Relaxed structures: amorphous SiO2/HfO2 with an oxide layer of 50% Rb and 50% Y

Each slab has the added oxide between SiO2 below and HfO2 above. Learned potentials melted, quenched and relaxed it. DFT then relaxed only its middle, for up to 12 steps.

A slab (Hf24O104Rb4Si24Y4), relaxed in r2SCAN:
160
Lattice="10.5 0 0 0 10.5 0 0 0 29" pbc="T T F"
O 7.074 5.351 5.099
O 8.519 3.264 5.17
O 4.987 6.878 5.259
O 9.658 9.838 5.29
O 0.181 1.954 5.438
O 5.812 2.971 5.537
O 0.359 4.674 5.45
O 2.232 6.563 5.528
O 10.15 7.222 5.461
O 7.643 7.976 5.539
O 3.707 4.437 5.573
Si 6.57 6.749 5.749
Si 7.146 3.866 5.767
Si 9.993 3.36 5.861
Si 3.713 6.039 5.921
Si 0.732 6.16 6.03
Si 9.18 8.419 5.966
Si 0.029 0.477 6.09
O 3.584 1.677 6.182
Si 4.358 3.107 6.271
O 1.559 10.446 6.298
Si 2.772 0.63 7.14
O 6.54 6.491 7.337
O 7.267 3.893 7.392
O 9.779 0.637 7.534
O 9.819 3.483 7.472
O 3.912 6.239 7.525
O 9.44 8.628 7.585
O 0.684 6.24 7.66
O 3.672 9.899 7.742
O 4.418 3.445 7.841
Si 8.556 4.02 8.347
Si 5.299 6.483 8.349
O 2.139 1.494 8.368
Si 9.726 9.904 8.61
O 8.817 5.601 8.67
Si 10.211 6.326 9.024
O 5.114 7.963 8.988
O 0.803 9.548 8.968
Si 4.429 9.433 9.149
Si 4.239 3.921 9.359
O 2.6 3.853 9.487
O 5.151 5.312 9.489
O 8.38 2.973 9.612
Si 1.882 2.386 9.692
O 8.958 0.2 9.784
O 0.297 2.321 9.901
O 5.541 10.317 9.933
O 9.704 7.712 9.97
Si 9.328 1.787 10.242
O 0.345 5.37 10.161
Si 1.705 8.934 10.156
O 3.181 9.504 10.192
O 1.925 7.319 10.3
O 4.794 3.006 10.58
O 2.531 1.779 11.042
Si 1.263 6.128 11.27
Si 10.059 8.247 11.519
O 0.815 9.315 11.47
Si 5.638 10.177 11.614
O 9.275 1.519 11.842
Si 3.932 2.224 11.779
O 7.063 0.306 12.104
O 2.262 5.241 12.051
O 4.612 0.817 12.212
Rb 4.959 6.076 12.218
O 5.335 8.758 12.204
O 0.166 6.943 12.264
O 8.995 9.109 12.389
Si 8.564 0.267 12.626
O 3.751 3.096 13.082
Rb 2.942 9.162 13.559
Y 2.241 4.334 14.126
O 8.929 0.43 14.176
O 2.799 6.436 14.584
O 8.756 6.626 14.977
Y 9.346 8.691 14.964
O 0.75 2.819 15.368
Rb 4.707 1.4 15.461
Rb 5.949 6.949 15.508
O 8.469 4.076 15.843
Y 9.399 1.976 15.878
O 3.224 3.871 15.901
O 0.452 5.46 15.909
Si 9.294 5.506 15.982
O 0.782 8.643 15.979
Hf 2.176 7.113 16.288
O 7.969 9.227 16.322
O 3.71 8.351 16.426
Hf 1.3 3.788 17.079
O 9.89 0.569 17.573
O 6.323 2.666 17.591
O 8.977 5.818 17.583
O 2.523 5.496 17.673
O 9.856 3.154 17.815
O 2.539 2.598 17.921
Y 4.391 3.899 17.895
O 6.157 5.285 17.856
O 2.618 10.486 17.889
O 5.896 10.479 17.94
O 6.016 7.985 17.951
Hf 0.76 9.562 17.981
Hf 7.794 4.004 18.096
Hf 4.276 9.177 18.241
Hf 7.649 9.154 18.281
O 1.905 7.92 18.392
O 9.683 8.361 18.491
Hf 6.158 1.391 19.378
Hf 5.982 6.561 19.431
Hf 2.641 1.36 19.493
Hf 9.781 1.597 19.473
O 7.923 2.553 19.542
Hf 2.587 6.405 19.513
Hf 9.389 6.608 19.469
O 4.441 2.417 19.554
O 4.218 7.686 19.615
O 7.828 0.01 19.814
O 4.257 5.179 19.847
O 0.699 5.638 19.839
O 7.666 7.692 19.773
O 0.752 10.413 19.849
O 0.923 2.48 19.898
O 7.857 5.176 19.852
O 4.241 10.408 19.951
O 2.534 1.117 21.566
O 6.039 1.114 21.565
O 9.537 1.117 21.569
O 2.534 6.368 21.567
O 6.039 6.364 21.563
O 9.54 6.365 21.563
O 2.538 3.838 21.762
O 6.037 3.837 21.756
O 9.538 3.837 21.764
O 2.537 9.09 21.765
O 6.038 9.086 21.759
O 9.537 9.088 21.759
Hf 4.288 4.952 22.047
Hf 7.788 4.951 22.045
Hf 4.288 10.202 22.048
Hf 7.788 10.204 22.05
Hf 0.788 4.953 22.051
Hf 0.786 10.204 22.051
Hf 6.037 2.366 23.148
Hf 6.038 7.614 23.148
Hf 9.537 7.615 23.149
Hf 2.537 2.365 23.151
Hf 9.537 2.366 23.155
Hf 2.536 7.616 23.152
O 0.787 1.071 23.526
O 4.287 1.069 23.52
O 7.788 1.071 23.525
O 0.785 6.321 23.526
O 4.289 6.318 23.521
O 7.788 6.32 23.518
O 0.788 3.514 23.578
O 4.288 3.511 23.574
O 7.784 3.514 23.576
O 0.784 8.764 23.577
O 4.288 8.761 23.575
O 7.786 8.762 23.576

A slab (Hf24O104Rb4Si24Y4), relaxed in r2SCAN:
160
Lattice="10.5 0 0 0 10.5 0 0 0 29" pbc="T T F"
O 1.726 0.815 5.121
O 8.563 4.352 5.174
O 9.904 9.843 5.242
O 4.494 1.259 5.32
O 8.873 7.211 5.254
O 7.326 1.817 5.445
O 9.898 2.016 5.479
O 2.766 3.223 5.502
O 5.592 3.574 5.726
Si 0.227 0.651 5.783
Si 2.967 1.622 5.813
Si 8.208 5.837 5.83
O 6.58 5.995 5.783
Si 8.563 2.838 5.86
Si 5.797 2.002 5.987
O 1.761 5.754 6.007
Si 9.53 8.482 6.069
Si 2.728 4.519 6.456
Si 5.654 4.928 6.591
O 0.451 7.987 6.623
O 4.114 5.325 6.717
Si 1.43 6.865 7.158
O 8.553 8.902 7.283
O 0.432 0.506 7.399
O 2.876 1.287 7.407
O 8.64 5.703 7.401
O 8.455 3.114 7.474
O 5.712 1.647 7.558
O 2.737 7.598 7.788
O 2.188 3.916 7.871
O 6.353 4.644 8.038
Si 7.969 4.474 8.248
Si 1.719 0.686 8.382
O 0.811 6.047 8.41
O 6.681 10.021 8.701
Si 8.082 9.222 8.78
Si 5.629 0.694 8.909
O 1.846 9.697 9.024
Si 1.653 4.87 9.086
Si 3.466 7.168 9.251
O 4.239 10.486 9.344
O 5.107 7.194 9.373
O 7.62 7.815 9.432
O 1.708 1.632 9.64
O 2.973 5.65 9.704
O 9.178 9.867 9.746
O 8.463 4.297 9.755
O 0.682 4.287 10.238
Si 2.98 9.812 10.16
O 6.088 1.303 10.392
Si 6.29 7.747 10.354
O 3.148 8.211 10.461
Si 9.674 4.522 10.805
Rb 3.659 2.905 10.995
O 6.047 9.185 11.135
O 9.466 6.024 11.336
Si 9.24 9.814 11.361
O 6.79 6.721 11.522
Si 6.449 0.217 11.614
O 2.797 10.498 11.636
O 0.19 10.235 11.805
O 8.09 0.343 11.907
O 8.861 8.398 12.032
O 9.476 3.49 12.059
Si 8.321 6.87 12.139
O 1.292 2.098 12.426
Si 1.465 0.452 12.474
O 5.91 0.58 13.055
Si 0.062 2.856 13.143
O 8.257 6.368 13.64
O 1.53 0.082 14.01
O 9.654 1.936 14.139
O 0.484 4.118 14.053
Y 7.626 1.08 14.466
O 6.239 3.061 14.585
Y 8.647 4.524 14.583
Rb 4.155 0.771 14.981
Rb 0.565 7.759 14.989
Rb 5.32 7.141 15.283
O 8.063 9.871 15.733
Y 0.884 0.754 16.029
Si 6.475 3.541 16.126
O 7.04 5.108 16.074
O 9.729 5.484 16.137
O 7.901 2.623 16.24
Y 1.282 4.311 16.154
O 2.344 2.36 16.28
O 2.772 5.877 16.329
O 2.28 9.583 16.277
O 5.39 3.308 17.305
O 9.685 0.562 17.642
Hf 8.46 5.987 17.599
O 9.52 7.803 17.626
O 10.33 3.321 17.658
Hf 8.275 9.437 17.657
O 7.012 7.587 17.774
O 7.135 0.653 18.06
O 1.575 7.659 18.059
Hf 2.748 9.394 18.125
O 1.667 0.705 18.155
Hf 8.504 2.294 18.227
O 4.211 0.38 18.258
Hf 3.046 2.25 18.312
O 2.227 4.174 18.264
Hf 2.944 6.15 18.27
O 7.726 4.173 18.369
O 4.168 7.966 18.423
O 4.714 5.616 19.07
O 9.788 5.745 19.177
Hf 5.962 4.077 19.415
Hf 5.859 7.457 19.444
Hf 5.767 0.746 19.504
Hf 0.5 4.016 19.476
Hf 0.173 7.616 19.456
Hf 0.239 0.524 19.583
O 4.562 2.528 19.629
O 9.538 9.378 19.598
O 9.726 2.287 19.861
O 6.563 9.339 19.907
O 1.789 2.342 19.982
O 7.068 2.306 19.962
O 1.69 5.918 19.986
O 7.006 5.9 20.027
O 1.664 9.376 19.969
O 0.525 0.599 21.623
O 5.774 0.601 21.629
O 0.527 4.1 21.622
O 5.777 4.1 21.628
O 0.525 7.601 21.623
O 5.775 7.602 21.628
O 3.053 0.601 21.823
O 8.302 0.602 21.826
O 3.056 4.101 21.822
O 8.304 4.101 21.825
O 3.054 7.6 21.822
O 8.302 7.604 21.826
Hf 1.942 2.351 22.106
Hf 7.191 2.352 22.114
Hf 1.943 5.849 22.107
Hf 7.193 5.851 22.112
Hf 1.941 9.35 22.107
Hf 7.189 9.352 22.115
Hf 4.525 0.6 23.213
Hf 9.778 0.6 23.21
Hf 4.528 4.099 23.212
Hf 9.78 4.101 23.21
Hf 4.526 7.599 23.212
Hf 9.778 7.601 23.209
O 0.573 2.352 23.578
O 3.381 2.351 23.635
O 5.822 2.35 23.585
O 8.633 2.352 23.638
O 0.574 5.848 23.577
O 5.822 5.85 23.582
O 3.382 5.851 23.636
O 8.634 5.853 23.637
O 0.573 9.351 23.58
O 3.38 9.351 23.634
O 5.821 9.351 23.587
O 8.633 9.353 23.639

A slab (Hf24O104Rb4Si24Y4), relaxed in r2SCAN:
160
Lattice="10.5 0 0 0 10.5 0 0 0 29" pbc="T T F"
O 0.976 9.902 5.148
O 9.453 1.031 5.156
O 2.692 1.472 5.168
O 3.424 9.337 5.341
O 3.265 4.152 5.39
O 4.354 6.725 5.414
O 9.105 8.671 5.354
O 8.498 3.562 5.537
Si 9.963 10.041 5.667
O 0.69 3.065 5.786
O 5.934 4.643 5.826
Si 2.359 10.477 5.763
Si 2.338 2.895 5.918
O 8.193 6.123 5.881
Si 9.647 2.476 5.951
Si 4.397 5.188 6.029
Si 4.208 8.184 6.161
Si 7.524 4.675 6.265
O 5.645 8.907 6.439
Si 8.807 7.499 6.487
O 9.979 10.101 7.289
O 2.252 0.192 7.395
O 10.143 7.243 7.351
O 9.347 2.107 7.514
O 2.799 2.696 7.475
O 3.351 7.867 7.514
O 7.481 0.161 7.641
O 3.961 5.355 7.597
O 7.769 8.031 7.594
Si 6.704 9.219 7.624
O 7.533 4.379 7.852
Si 9.003 0.622 8.071
Si 2.952 1.328 8.339
Si 3.072 6.487 8.349
O 1.5 6.109 8.483
O 4.458 0.77 8.603
Si 0.037 6.729 8.819
O 6.029 9.289 9.091
O 9.276 5.763 9.321
Si 7.858 4.858 9.351
Si 5.48 0.21 9.69
O 8.983 0.889 9.671
O 2.326 1.485 9.831
O 3.853 6.329 9.77
O 0.318 7.869 9.933
O 6.494 1.419 9.952
O 6.6 5.676 10.01
O 8.184 3.5 10.18
Si 7.943 1.91 10.505
Si 5.144 6.099 10.756
O 0.793 10.227 10.919
O 2.812 8.534 10.982
Si 1.186 8.65 11.132
O 4.897 10.218 11.12
Si 1.646 1.07 11.262
O 5.342 7.614 11.327
Rb 8.243 9.163 11.491
Si 4.252 8.762 11.738
O 0.852 2.376 11.836
O 4.785 5.082 11.925
O 8.007 1.611 12.046
Rb 9.39 5.662 12.094
O 2.63 0.668 12.531
O 0.645 8.053 12.487
O 5.241 2.656 12.856
O 2.824 3.761 12.98
Si 1.392 3.112 13.241
Si 4.46 4.022 13.173
O 4.304 9.083 13.273
Y 5.294 0.62 13.357
O 0.289 4.151 13.746
O 8.687 7.711 13.667
O 9.716 10.417 13.693
O 7.205 5.543 13.954
Y 8.691 1.66 14.073
Si 2.292 0.589 14.198
Hf 10.41 8.701 14.322
O 1.335 1.919 14.38
Si 7.663 6.915 14.636
O 6.968 0.462 14.713
O 4.728 4.525 14.67
O 1.681 9.737 14.746
O 3.724 0.976 14.897
O 6.578 7.942 15.231
O 0.304 6.845 15.269
O 8.615 3.416 15.469
Hf 9.986 4.921 15.482
Rb 3.571 7.433 15.57
Y 6.588 4.402 15.875
O 8.444 6.21 16
O 9.252 8.932 16.137
Hf 7.248 9.599 16.286
Hf 4.335 1.33 16.894
O 5.151 9.957 16.882
O 5.892 2.554 17.05
O 0.234 5.021 17.247
Hf 10.054 7.36 17.247
O 7.716 0.584 17.581
O 2.555 1.73 17.584
O 1.447 7.797 17.564
Rb 10.286 1.319 17.686
O 6.503 5.213 17.966
O 6.975 8.432 17.978
O 3.58 4.658 18.416
Hf 6.835 1.833 18.82
O 8.453 3.096 18.791
Hf 5.12 9.223 18.807
O 9.034 6.462 18.866
O 9.915 8.806 18.871
O 3.19 9.752 18.941
O 4.772 1.192 18.965
Y 1.589 4.889 19.007
O 4.445 7.362 18.97
Hf 5.035 5.489 19.299
Hf 7.936 4.864 19.444
Hf 1.542 8.601 19.363
Hf 2.67 1.308 19.555
Hf 8.101 8.286 19.587
O 1.484 2.979 19.946
O 1.165 0.029 20.033
O 6.244 3.617 20
O 6.646 10.052 19.97
O 6.773 6.684 20.108
O 1.308 6.763 20.071
O 2.639 1.528 21.656
O 7.889 1.528 21.657
O 2.638 5.022 21.654
O 7.888 5.024 21.659
O 2.637 8.527 21.651
O 7.886 8.526 21.656
O 5.36 1.523 21.845
O 0.109 5.026 21.85
O 5.359 8.522 21.848
O 0.111 1.531 21.852
O 5.36 5.02 21.85
O 0.109 8.527 21.852
Hf 1.228 3.279 22.14
Hf 6.478 3.272 22.139
Hf 1.223 6.776 22.135
Hf 6.474 6.772 22.139
Hf 1.225 10.278 22.138
Hf 6.476 10.274 22.138
Hf 3.892 1.522 23.239
Hf 9.141 1.527 23.243
Hf 3.889 5.02 23.239
Hf 9.14 5.025 23.243
Hf 3.887 8.521 23.237
Hf 9.137 8.525 23.242
O 2.597 3.276 23.615
O 7.846 3.276 23.615
O 2.593 6.777 23.607
O 7.843 6.779 23.614
O 2.595 10.273 23.611
O 7.844 10.276 23.614
O 5.039 3.269 23.664
O 10.289 3.279 23.668
O 5.034 6.77 23.663
O 10.285 6.775 23.664
O 5.036 10.272 23.661
O 10.286 10.277 23.663

A slab (Hf24O104Rb4Si24Y4), relaxed in r2SCAN:
160
Lattice="10.5 0 0 0 10.5 0 0 0 29" pbc="T T F"
O 9.097 1.572 5.043
O 8.231 4.339 5.132
O 7.171 6.848 5.133
O 8.261 9.441 5.189
O 0.413 10.182 5.432
Si 9.341 0.075 5.694
Si 8.939 3.014 5.835
O 5.529 4.785 5.804
Si 7.1 5.345 5.814
Si 7.196 8.347 5.821
O 5.653 8.899 5.839
O 3.192 10.084 5.784
O 5.599 0.946 6.018
O 10.487 3.394 6.346
O 2.897 3.779 6.256
Si 4.717 10.113 6.404
Si 1.708 10.411 6.416
O 1.726 1.472 6.855
O 7.702 2.66 6.859
Si 1.526 3.075 6.92
Si 4.393 4.19 6.862
Si 6.295 1.896 7.156
O 9.164 0.213 7.312
O 7.541 5.536 7.373
O 7.702 8.119 7.351
O 5.116 2.912 7.558
Rb 0.195 6.295 7.717
O 1.435 9.415 7.672
O 4.487 10.1 8.013
O 4.138 5.215 8.095
O 6.744 0.899 8.347
Si 7.386 6.855 8.317
O 3.659 7.87 8.45
O 1.603 3.578 8.453
Si 8.28 0.438 8.632
O 5.848 6.997 8.816
Si 4.326 6.519 9.001
Si 4.232 9.211 9.274
Si 1.517 9.326 9.303
O 8.893 1.653 9.474
O 8.436 6.728 9.504
O 8.028 9.632 9.562
O 1.314 7.781 9.738
O 2.913 9.777 9.968
O 0.448 10.31 9.966
Si 1.404 3.757 10.101
O 1.301 5.366 10.181
O 5.437 9.162 10.284
O 10.438 3.286 10.491
O 3.631 6.427 10.484
Si 1.999 6.681 10.753
Si 6.958 9.521 10.832
Si 9.268 2.265 10.922
O 2.582 3.206 11.019
Si 8.31 6.872 11.163
O 7.351 8.106 11.541
Si 0.637 0.194 11.561
O 9.806 7.138 11.626
O 8.045 2.988 11.677
O 7.58 5.56 11.705
O 6.978 0.251 11.77
O 2.037 0.853 11.869
O 9.897 1.155 11.912
O 4.516 1.84 12.313
Si 2.972 2.147 12.285
O 1.74 7.073 12.292
O 0.429 9.361 12.414
Si 8.177 4.352 12.681
Si 0.276 7.761 12.778
O 9.594 4.624 13.213
Y 6.477 1.692 13.335
Rb 4.81 6.888 13.363
O 2.413 2.62 13.725
O 6.907 3.978 13.653
O 10.254 7.777 14.25
O 8.148 0.904 14.479
Y 9.994 10.102 14.756
O 1.71 10.142 15.055
Rb 0.852 5.003 15.155
Si 6.513 4.092 15.339
O 5.714 2.651 15.445
Hf 2.238 1.573 15.456
O 5.664 5.441 15.479
O 3.032 7.226 15.564
O 0.272 1.849 15.95
O 7.902 3.944 16.113
O 3.825 0.6 16.317
Hf 2.891 9.002 16.434
Y 8.3 1.798 16.464
Rb 8.646 6.725 16.598
O 9.292 9.779 16.624
O 2.619 2.955 16.912
Y 4.205 6.087 17.06
O 4.515 8.305 17.409
Hf 4.745 2.187 17.525
O 1.468 8.574 17.711
O 6.61 1.364 17.92
O 10.478 4.358 17.879
Hf 0.757 2.518 18.006
O 5.36 4.146 18.029
O 1.484 0.607 18.22
O 9.45 1.413 18.312
O 6.81 7.727 18.429
Hf 10.19 9.884 18.411
O 9.851 7.919 18.927
O 3.237 6.684 19.002
O 3.828 1.67 19.129
Hf 4.992 8.036 19.4
O 8.306 3.221 19.612
Hf 1.635 7.721 19.618
Hf 7.582 1.288 19.709
Hf 6.605 4.448 19.694
O 8.286 5.788 19.687
O 8.555 9.97 19.698
Hf 9.905 4.564 19.75
O 3.315 9.195 19.812
Hf 2.55 0.46 19.939
Hf 8.055 7.944 19.869
O 0.64 2.804 20.039
O 6.022 2.601 20.309
O 0.632 6.084 20.288
O 5.702 6.208 20.264
O 6.021 9.502 20.285
O 0.829 9.66 20.257
O 1.971 0.888 21.876
O 7.223 0.896 21.883
O 1.974 4.392 21.877
O 7.224 4.386 21.883
O 1.973 7.89 21.881
O 7.223 7.89 21.882
O 4.695 0.892 22.072
O 9.944 0.89 22.072
O 4.696 4.39 22.076
O 9.946 4.392 22.074
O 4.697 7.89 22.076
O 9.944 7.891 22.075
Hf 0.56 2.641 22.358
Hf 5.813 2.641 22.368
Hf 0.561 6.142 22.364
Hf 5.81 6.139 22.366
Hf 0.56 9.641 22.362
Hf 5.81 9.642 22.363
Hf 3.224 0.889 23.462
Hf 8.476 0.89 23.466
Hf 3.224 4.388 23.464
Hf 8.476 4.389 23.467
Hf 3.225 7.889 23.465
Hf 8.475 7.89 23.466
O 1.93 2.641 23.831
O 7.181 2.643 23.846
O 1.93 6.141 23.839
O 7.181 6.142 23.838
O 1.93 9.645 23.837
O 7.18 9.644 23.837
O 4.371 2.638 23.89
O 9.624 2.639 23.887
O 4.371 6.139 23.89
O 9.622 6.14 23.89
O 4.371 9.64 23.887
O 9.622 9.641 23.89

A slab (Hf24O104Rb4Si24Y4), relaxed in r2SCAN:
160
Lattice="10.5 0 0 0 10.5 0 0 0 30" pbc="T T F"
O 8.393 4.509 5.462
O 8.244 7.063 5.452
O 7.973 9.884 5.536
O 0.347 5.81 5.673
O 7.394 2.097 5.804
O 5.726 4.216 5.937
O 3.001 4.612 5.966
Si 9.213 5.822 5.988
O 9.852 1.128 6.14
Si 7.237 3.66 6.24
Si 8.248 0.815 6.312
Si 8.273 8.459 6.293
O 0.649 3.451 6.383
Si 1.443 4.853 6.476
O 4.195 2.248 6.573
Si 4.308 3.884 6.66
O 9.821 8.393 6.73
Si 0.405 1.994 7.02
O 1.873 1.411 7.271
O 1.326 9.439 7.54
O 9.158 5.789 7.615
Si 3.43 1.327 7.66
O 7.431 8.527 7.708
O 3.8 10.243 7.765
O 7.784 0.582 7.866
O 7.485 3.846 7.853
O 1.698 5.361 8.007
Si 0.031 8.687 8.132
O 4.382 4.26 8.264
O 3.086 7.684 8.327
O 10.147 2.132 8.415
Si 2.68 9.255 8.388
Si 8.338 4.94 8.711
Si 7.905 9.722 8.747
Si 1.965 6.646 8.946
O 0.535 7.417 9.003
O 3.798 1.893 9.132
O 9.495 9.501 9.077
Si 4.449 3.295 9.566
O 7.388 5.945 9.585
O 9.426 4.214 9.707
Si 10.17 2.732 9.924
O 2.282 9.599 9.947
O 6.948 9.799 10.013
O 5.891 3.204 10.303
O 1.227 2.665 10.478
O 4.832 6.207 10.545
O 2.249 6.28 10.49
O 3.459 3.991 10.63
Si 6.421 6.259 10.855
O 9.32 1.85 10.963
Si 3.499 5.516 11.148
O 6.665 7.699 11.524
Si 1.846 9.552 11.531
O 3.586 1.27 11.585
Si 6.891 9.347 11.572
Si 2.074 1.948 11.694
Si 6.286 3.514 11.868
Rb 9.833 6.303 11.908
O 1.252 0.555 12.027
O 6.727 5.097 11.955
O 0.701 8.601 12.047
O 5.645 10.121 12.297
O 3.216 9.318 12.402
O 8.213 9.569 12.367
Si 9.063 2.432 12.511
O 7.398 2.558 12.456
Si 4.139 0.156 12.682
O 9.74 3.827 12.736
O 5.012 3.282 12.815
O 3.437 5.389 12.764
O 2.276 2.991 12.925
Si 3.601 3.829 13.393
Y 9.964 9.794 13.493
O 9.357 1.372 13.694
O 3.999 0.651 14.196
Rb 5.314 7.654 14.216
Rb 6.72 1.32 14.831
O 9.279 8.325 14.873
O 3.725 3.842 14.959
Rb 9.648 3.771 15.469
Y 3.031 1.113 16.234
O 6.931 6.553 16.204
O 1.363 9.969 16.166
O 6.971 9.614 16.256
Hf 8.129 8.127 16.401
Y 2.766 4.964 16.512
O 1.299 6.662 16.538
O 1.755 2.951 16.728
O 4.047 6.86 16.681
Hf 2.557 8.323 16.725
O 3.998 9.695 16.871
Hf 5.679 6.279 17.815
O 9.945 1.457 17.857
O 7.16 1.552 17.874
O 4.516 4.442 17.884
O 4.502 1.643 17.975
O 9.488 8.498 17.994
Hf 0.434 10.142 18.05
Y 5.825 10.137 18.122
O 10.059 4.59 18.184
O 7.074 4.813 18.364
O 6.638 7.972 18.432
O 1.659 8.477 18.43
Hf 5.998 3.059 18.535
O 1.98 0.859 18.553
Hf 0.905 2.992 18.557
O 1.961 5.09 18.584
Hf 0.497 6.608 18.576
Hf 8.577 1.362 19.419
O 9.138 6.488 19.605
Hf 8.673 4.523 19.693
Hf 3.536 1.329 19.806
Hf 3.516 4.788 19.829
O 4.78 6.298 19.758
Hf 8.069 8.207 19.806
O 7.608 10.153 19.752
O 7.424 2.912 19.979
O 2.267 3.005 20.018
O 10.209 10.467 19.975
O 10.012 2.896 20.134
O 4.796 3.077 20.187
O 4.754 10.366 20.188
O 1.109 6.824 20.405
O 6.956 7.463 21.293
O 9.273 8.423 21.528
O 8.845 4.515 21.733
O 3.623 4.803 21.849
Hf 10.048 10.333 21.924
O 3.641 1.423 22.009
O 6.254 1.421 21.958
O 8.961 1.526 21.987
O 6.151 4.868 21.968
O 3.691 8.273 21.974
O 0.869 4.896 22.192
Hf 0.199 6.892 22.175
Hf 5.131 3.149 22.345
Hf 5.237 6.683 22.375
O 0.941 1.237 22.517
Hf 10.299 3.094 22.452
O 0.963 8.84 22.722
Hf 5.038 10.362 22.688
Hf 7.812 8.104 23.047
O 5.836 8.631 23.177
Hf 7.723 4.796 23.37
O 9.116 6.529 23.383
Hf 7.591 1.483 23.523
Hf 2.417 4.898 23.494
O 8.551 10.004 23.485
Hf 2.657 8.245 23.632
Hf 2.516 1.619 23.656
O 3.764 3.22 23.885
O 6.485 3.235 23.853
O 3.842 6.511 23.894
O 6.686 6.47 23.872
O 1.387 6.654 23.936
O 8.96 3.152 24.005
O 1.286 3.228 24.057
O 3.218 10.2 24.08
O 5.975 0.54 24.263

A slab (Hf24O104Rb4Si24Y4), relaxed in r2SCAN:
160
Lattice="10.5 0 0 0 10.5 0 0 0 29" pbc="T T F"
O 4.413 2.258 5.144
O 3.94 5.146 5.194
O 2.058 3.404 5.333
O 4.41 7.723 5.448
O 5.436 10.142 5.535
O 2.868 0.084 5.604
O 1.858 6.798 5.603
Si 3.628 3.621 5.678
O 9.622 7.086 5.652
O 0.536 1.276 5.841
O 7.02 7.79 5.81
Si 4.308 0.776 5.892
Si 3.434 6.524 5.93
O 0.703 9.109 6.022
Si 5.616 8.594 6.099
O 10.113 3.799 6.173
Si 0.883 2.815 6.262
O 7.891 5.193 6.282
Si 0.564 7.515 6.28
Si 1.424 10.497 6.341
Si 8.194 6.815 6.403
Si 8.693 3.921 6.947
O 8.135 2.381 6.994
O 3.928 3.719 7.267
O 4.317 1.161 7.484
O 3.536 6.479 7.54
O 5.439 8.671 7.716
O 1.507 2.741 7.778
O 0.491 7.145 7.876
O 1.609 0.13 7.963
O 6.822 0.281 8.012
O 8.406 7.182 7.984
Si 4.563 2.6 8.221
Si 7.302 1.797 8.278
O 6.127 2.892 8.319
O 8.848 4.271 8.507
Si 1.221 1.483 8.765
Si 9.74 7.282 8.922
Si 6.03 9.64 8.866
Si 3.497 6.098 9.109
O 10.2 1.371 9.301
O 2.682 4.735 9.553
O 5.038 6.014 9.688
O 10.019 8.669 9.693
O 7.844 1.888 9.784
O 4.226 2.694 9.783
O 7.142 8.916 9.808
O 2.701 7.268 9.885
O 4.835 10.084 9.88
Si 8.848 4.716 10.033
O 9.605 6.149 10.081
O 1.897 2.046 10.166
Si 2.867 3.335 10.353
Si 9.286 1.947 10.571
O 7.312 4.823 10.575
O 9.66 3.568 10.801
Si 6.044 5.757 10.942
Si 10.357 8.953 11.268
Si 7.266 8.593 11.396
Si 2.484 7.501 11.475
Si 4.613 9.857 11.486
O 6.69 7.085 11.607
O 0.661 10.271 11.594
O 0.911 7.767 11.784
O 3.64 8.59 11.85
O 8.807 8.741 11.935
O 9.079 1.352 11.992
O 2.936 3.579 11.95
O 5.19 4.985 12.099
O 6.138 9.567 12.103
O 4.024 0.581 12.298
O 2.823 6.177 12.349
Rb 6.392 2.305 12.516
Si 3.67 4.854 12.74
Y 1.901 0.936 12.979
Rb 8.953 0.083 14.225
O 1.856 9.663 14.209
O 3.717 4.524 14.262
Rb 1.108 6.891 14.822
Y 4.533 9.639 14.835
O 3.37 1.184 14.932
O 0.69 1.7 14.893
O 6.678 8.797 14.895
Rb 6.541 5.745 15.134
O 4.011 7.518 15.314
O 5.962 2.896 15.512
Hf 1.704 0.109 15.937
Y 3.795 3.08 15.885
O 8.738 2.91 16.374
Hf 0.215 2.931 16.494
O 1.409 4.499 16.478
O 5.691 0.142 16.554
Hf 7.165 8.99 16.724
O 3.252 9.608 16.806
Hf 6.95 2.173 17
O 8.543 7.431 17.087
O 0.24 9.864 17.062
O 8.139 0.3 17.159
Hf 3.869 7.186 17.171
O 1.835 1.726 17.261
O 4.363 5.15 17.378
O 1.889 6.969 17.624
O 5.773 7.828 17.598
O 4.638 2.27 17.895
Hf 4.394 0.239 18.189
O 0.273 3.392 18.523
O 6.694 3.534 18.476
Hf 9.448 10.054 18.53
Hf 1.553 5.108 18.551
Hf 4.877 4.065 18.968
Hf 8.724 6.996 19.033
O 3.939 8.626 19
O 7.757 8.826 19.058
O 2.831 3.583 19.238
Hf 1.559 2.017 19.273
O 5.94 10.405 19.335
Y 1.831 8.224 19.448
O 10.189 8.432 19.373
O 10.422 5.877 19.566
Hf 5.817 8.319 19.621
O 3.002 0.6 19.672
O 10.413 0.795 19.688
O 3.093 6.056 19.726
O 6.793 6.373 19.701
O 5.017 2.034 21.349
O 8.518 2.034 21.349
O 1.516 2.036 21.351
O 1.516 7.287 21.359
O 5.016 7.285 21.354
O 8.521 7.284 21.357
O 5.017 4.76 21.55
O 8.52 4.759 21.549
O 1.519 10.009 21.548
O 5.019 10.008 21.546
O 8.523 10.007 21.549
O 1.519 4.761 21.551
Hf 3.269 0.623 21.834
Hf 6.771 0.622 21.833
Hf 10.27 0.623 21.835
Hf 3.268 5.875 21.842
Hf 6.77 5.872 21.84
Hf 10.269 5.875 21.843
Hf 1.518 3.287 22.937
Hf 5.018 3.285 22.935
Hf 8.519 3.285 22.935
Hf 1.519 8.539 22.941
Hf 5.019 8.538 22.938
Hf 8.521 8.537 22.939
O 3.271 1.992 23.305
O 6.769 1.993 23.303
O 10.266 1.991 23.308
O 3.274 7.244 23.314
O 6.766 7.244 23.308
O 10.267 7.242 23.317
O 3.267 4.433 23.365
O 6.769 4.433 23.363
O 10.269 4.432 23.365
O 3.268 9.685 23.361
O 6.771 9.685 23.36
O 10.271 9.684 23.364
